Relaxed surfaces of AgCdS3Ba3F3 (Pmmn)

Miller indices refer to the conventional cell with roughly a = 4.2 Å, b = 4.2 Å, c = 28.2 Å. A slab's termination, or an adsorbate's site, needn't be the most stable one. Unless it was free, the lattice is the bulk crystal's, which may come from another functional.

A (116) slab (10 Ag, 30 Ba, 10 Cd, 30 F and 30 S atoms), relaxed in r2SCAN:
110
Lattice="5.9336 0 0 0.0001 33.304 0 0 0 26.72" pbc="T T F"
S 5.883 27.474 7.869
Ba 2.924 21.926 8.024
S 0.216 5.367 8.093
Ba 2.793 33.133 8.138
Ba 3.177 10.886 8.23
S 5.777 16.405 8.161
F 1.476 31.058 8.241
F 4.51 8.821 8.333
F 1.54 19.893 8.267
F 4.275 19.886 8.292
F 4.213 31.116 8.281
F 1.78 8.867 8.398
Ag 1.359 25.479 8.486
Ag 4.474 25.487 8.481
Ba 2.889 28.879 8.536
S 5.894 23.186 8.555
S 5.769 0.951 8.745
Cd 0.916 3.159 8.702
Ba 3.116 6.608 8.668
Ba 2.892 17.668 8.681
Cd 5.035 14.226 8.827
S 0.198 12.024 8.854
Ba 5.89 20.251 10.236
S 2.948 3.555 10.338
Ba 0.143 9.135 10.338
Ba 5.833 31.361 10.25
S 2.924 25.896 10.433
S 3.02 14.658 10.461
F 1.458 29.342 10.728
F 4.329 29.305 10.715
Ag 1.4 23.71 10.843
Ag 4.485 23.718 10.829
Cd 4.406 1.529 10.94
F 1.641 7.088 10.859
F 4.489 7.155 10.872
F 1.512 18.247 10.862
F 4.376 18.219 10.862
Cd 1.552 12.631 11.043
S 2.946 21.602 11.183
Ba 5.885 27.254 11.176
Ba 0.034 5.086 11.311
S 3.085 10.567 11.35
S 2.866 32.773 11.253
Ba 0.019 16.212 11.393
Ba 2.903 29.879 12.855
S 5.874 2.131 12.953
Ba 3.021 7.712 12.978
Ba 2.978 18.806 12.965
S 5.92 24.408 13
S 0.073 13.242 13.057
F 4.411 5.519 13.339
Ag 4.464 22.203 13.349
F 1.475 27.726 13.258
F 4.381 27.758 13.275
Cd 1.336 33.294 13.319
F 1.523 5.585 13.381
Cd 4.598 11.114 13.401
F 1.553 16.65 13.445
Ag 1.469 22.204 13.371
F 4.458 16.682 13.462
Ba 2.913 3.392 13.742
S 0.013 20 13.72
S 5.861 31.166 13.663
S 0.059 8.973 13.767
Ba 2.956 25.602 13.755
Ba 3.03 14.529 13.865
Ba 5.914 28.196 15.327
S 2.849 0.537 15.37
Ba 5.899 6.018 15.409
S 3.067 11.635 15.467
Ba 0.049 17.154 15.544
S 2.988 22.806 15.537
Cd 4.382 31.777 15.677
F 1.444 3.949 15.848
Cd 1.527 9.575 15.78
F 4.292 4.015 15.861
Ag 1.449 20.69 15.891
Ag 4.534 20.697 15.877
F 1.558 26.189 15.858
F 4.421 26.161 15.858
F 1.605 15.103 16.005
F 4.475 15.066 15.992
S 3.01 18.512 16.287
S 2.913 29.749 16.259
Ba 5.791 1.968 16.382
S 2.986 7.549 16.382
Ba 0.101 13.047 16.47
Ba 0.043 24.156 16.484
Cd 0.898 30.182 17.893
S 5.735 32.384 17.866
Cd 5.018 7.945 18.018
S 0.165 10.152 17.975
Ba 3.041 26.74 18.039
Ba 2.818 4.496 18.052
Ba 3.044 15.529 18.184
Ag 1.46 18.921 18.239
Ag 4.575 18.929 18.234
S 0.039 21.222 18.165
F 4.153 2.236 18.322
F 1.423 2.283 18.387
F 1.72 13.292 18.439
F 1.659 24.522 18.428
Ba 2.756 0.218 18.49
F 4.457 13.35 18.479
F 4.393 24.515 18.453
S 5.718 5.737 18.627
Ba 3.141 11.275 18.582
S 0.156 28.003 18.559
Ba 3.01 22.481 18.696
S 0.051 16.934 18.851
